Relaxed structures: R-3m TlBiS2(10-14) on F-43m GaAs(110)

2 cells of TlBiS2(10-14) on 3 of GaAs(110), with [1-210] along [1-10]; the film is strained by −2.6% and −3.1% in the plane and +1.1% along its normal. The learned potential PET-MAD placed the film on the substrate, for up to three pairs of terminations. DFT then relaxed up to 6 Å on each side of the interface, with the rest of the substrate held and the rest of the film rigid, and the same atoms of each slab alone.

The interface (36 As, 16 Bi, 36 Ga, 32 S and 16 Tl atoms), relaxed in r2SCAN+rVV10:
136
Lattice="3.9949 0 0 0 16.9491 0 0 0 60.48" pbc="T T F"
As 3.987 1.229 6.833
As 3.987 6.878 6.833
As 3.987 12.528 6.833
Ga 1.99 2.421 7.502
Ga 1.99 8.071 7.502
Ga 1.99 13.72 7.502
Ga 3.994 0.015 8.986
Ga 3.994 5.665 8.986
Ga 3.994 11.314 8.986
As 1.995 4.246 9.086
As 1.995 9.896 9.086
As 1.995 15.546 9.086
As 3.994 1.387 11.052
Ga 1.997 2.811 11.084
As 3.994 7.037 11.052
Ga 1.997 8.46 11.084
As 3.994 12.687 11.052
Ga 1.997 14.11 11.084
Ga 0 0 13.066
As 1.998 4.237 13.066
Ga 0 5.65 13.066
As 1.998 9.887 13.066
Ga 0 11.299 13.066
As 1.998 15.537 13.066
As 0 1.412 15.063
Ga 1.998 2.825 15.063
As 0 7.062 15.063
Ga 1.998 8.475 15.063
As 0 12.712 15.063
Ga 1.998 14.124 15.063
Ga 0 0 17.06
As 1.998 4.237 17.06
Ga 0 5.65 17.06
As 1.998 9.887 17.06
Ga 0 11.299 17.06
As 1.998 15.537 17.06
As 0 1.412 19.058
Ga 1.998 2.825 19.058
As 0 7.062 19.058
Ga 1.998 8.475 19.058
As 0 12.712 19.058
Ga 1.998 14.124 19.058
Ga 0 0 21.055
As 1.998 4.237 21.055
Ga 0 5.65 21.055
As 1.998 9.887 21.055
Ga 0 11.299 21.055
As 1.998 15.537 21.055
As 0 1.412 23.053
Ga 1.998 2.825 23.053
As 0 7.062 23.053
Ga 1.998 8.475 23.053
As 0 12.712 23.053
Ga 1.998 14.124 23.053
As 1.998 9.892 24.997
Ga 0.001 11.249 24.989
As 1.998 15.587 25.016
Ga 0 0.053 25.124
As 1.999 4.205 25.098
Ga 0.001 5.652 25.066
Ga 1.999 13.97 26.811
As 0.001 7.205 26.955
Ga 1.999 8.591 27.049
As 0.001 12.632 26.962
Ga 1.999 2.834 27.164
As 0.001 1.374 27.27
As 1.999 15.227 28.845
Ga 3.994 5.806 28.896
Ga 0.002 11.293 29.018
As 1.997 4.414 29.052
As 1.999 9.92 29.077
Ga 0.002 16.539 29.076
Tl 1.998 1.695 30.73
S 3.993 6.996 30.94
S 0.002 12.378 31.113
Bi 1.999 14.304 31.457
S 0.002 16.416 31.49
Tl 1.992 9.139 31.823
Bi 1.994 5.184 31.893
S 3.993 3.304 32.257
Tl 3.988 16.551 34.64
S 1.991 5.761 34.664
Tl 3.988 8.099 34.682
S 1.99 14.2 34.791
Bi 3.988 3.751 34.995
Bi 3.987 12.331 35.05
S 1.99 1.846 35.135
S 1.99 10.345 35.203
S 3.988 3.874 37.749
S 3.988 12.349 37.749
Bi 1.99 1.939 37.92
Tl 1.99 6.175 37.921
Bi 1.99 10.413 37.92
Tl 1.99 14.65 37.921
S 3.987 0.006 38.088
S 3.987 8.48 38.088
S 1.99 2.011 40.766
S 1.99 10.485 40.766
Bi 3.987 0.075 40.937
Tl 3.988 4.311 40.938
Bi 3.987 8.55 40.937
Tl 3.988 12.786 40.938
S 1.99 6.617 41.105
S 1.99 15.091 41.105
S 3.988 0.147 43.783
S 3.988 8.621 43.783
Tl 1.99 2.448 43.955
Bi 1.99 6.686 43.955
Tl 1.99 10.922 43.955
Bi 1.99 15.161 43.955
S 3.987 4.753 44.122
S 3.987 13.228 44.122
S 1.99 6.758 46.8
S 1.99 15.232 46.8
Tl 3.988 0.584 46.972
Bi 3.987 4.822 46.972
Tl 3.988 9.059 46.972
Bi 3.987 13.297 46.972
S 1.99 2.889 47.139
S 1.99 11.364 47.139
S 3.99 4.991 49.876
S 3.99 13.466 49.876
Tl 1.993 7.26 49.954
Tl 1.993 15.735 49.954
Bi 1.991 3.115 50.099
Bi 1.991 11.59 50.099
S 3.989 1.091 50.298
S 3.989 9.566 50.298
S 1.988 3.114 52.79
S 1.988 11.588 52.79
Bi 3.984 1.015 52.887
Bi 3.984 9.49 52.887
S 1.988 7.634 52.962
S 1.988 16.108 52.962
Tl 3.989 5.332 53.654
Tl 3.989 13.807 53.654

The strained slab of R-3m TlBiS2(10-14) alone (16 Bi, 32 S and 16 Tl atoms), relaxed in r2SCAN+rVV10:
64
Lattice="3.9949 0 0 0 16.9491 0 0 0 35.84" pbc="T T F"
Tl 1.989 1.434 6.755
Tl 1.989 9.892 7.333
S 3.986 7.513 7.48
S 3.986 16.156 7.537
Bi 1.989 5.675 7.563
Bi 1.989 14.278 7.596
S 3.986 3.553 7.684
S 3.986 12.217 7.659
S 1.99 5.629 10.16
S 1.99 14.138 10.197
Bi 3.987 3.607 10.363
Bi 3.987 12.14 10.359
Tl 3.987 7.927 10.512
S 1.99 10.226 10.526
Tl 3.987 16.456 10.518
S 1.99 1.735 10.599
S 3.987 3.866 13.307
S 3.987 12.341 13.307
Bi 1.989 1.931 13.478
Tl 1.989 6.167 13.479
Bi 1.989 10.405 13.478
Tl 1.989 14.641 13.479
S 3.986 8.472 13.646
S 3.986 16.947 13.646
S 1.989 2.002 16.324
S 1.989 10.477 16.324
Bi 3.986 0.067 16.495
Tl 3.986 4.303 16.496
Bi 3.986 8.541 16.495
Tl 3.986 12.778 16.496
S 1.989 6.608 16.663
S 1.989 15.083 16.663
S 3.987 0.139 19.341
S 3.987 8.613 19.341
Tl 1.989 2.439 19.513
Bi 1.989 6.678 19.512
Tl 1.989 10.914 19.513
Bi 1.989 15.152 19.512
S 3.986 4.745 19.68
S 3.986 13.219 19.68
S 1.989 6.749 22.358
S 1.989 15.224 22.358
Tl 3.986 0.576 22.53
Bi 3.986 4.814 22.53
Tl 3.986 9.05 22.53
Bi 3.986 13.289 22.53
S 1.989 2.881 22.697
S 1.989 11.355 22.697
S 3.989 4.983 25.434
S 3.989 13.458 25.434
Tl 1.992 7.252 25.512
Tl 1.992 15.726 25.512
Bi 1.99 3.107 25.657
Bi 1.99 11.581 25.657
S 3.987 1.083 25.856
S 3.987 9.558 25.856
S 1.987 3.105 28.348
S 1.987 11.58 28.348
Bi 3.983 1.007 28.445
Bi 3.983 9.481 28.445
S 1.987 7.625 28.52
S 1.987 16.1 28.52
Tl 3.988 5.324 29.212
Tl 3.988 13.798 29.212
